Relaxed crystal structures

LaRhI (P-3m1), relaxed in r2SCAN+rVV10:
{"group": "P-3m1", "cell": {"a": 4.364, "c": 11.439}, "sites": [["La", "2c", 0, 0, 0.1636], ["Rh", "2d", "1/3", "2/3", 0.0034], ["I", "2d", "1/3", "2/3", 0.6472]]}

LaPdI (P-3m1), relaxed in r2SCAN+rVV10:
{"group": "P-3m1", "cell": {"a": 4.412, "c": 11.522}, "sites": [["La", "2c", 0, 0, 0.1682], ["Pd", "2d", "1/3", "2/3", 0.034], ["I", "2d", "1/3", "2/3", 0.6459]]}

LaCuI (P-3m1), relaxed in r2SCAN+rVV10:
{"group": "P-3m1", "cell": {"a": 4.223, "c": 11.838}, "sites": [["La", "2c", 0, 0, 0.1682], ["Cu", "2d", "1/3", "2/3", 0.0022], ["I", "2d", "1/3", "2/3", 0.6438]]}

LaCuI (C2/m), relaxed in r2SCAN+rVV10:
{"group": "C2/m", "cell": {"a": 7.557, "b": 4.208, "c": 11.6, "beta": 92.79}, "sites": [["La", "4i", 0.9647, 0, 0.1645], ["Cu", "4i", 0.3378, 0, 0.0029], ["I", "4i", 0.6524, 0, 0.3536]]}

ScSiI (P-3m1), relaxed in r2SCAN+rVV10:
{"group": "P-3m1", "cell": {"a": 3.972, "c": 10.837}, "sites": [["Sc", "2c", 0, 0, 0.1601], ["Si", "2d", "1/3", "2/3", 0.0109], ["I", "2d", "1/3", "2/3", 0.662]]}
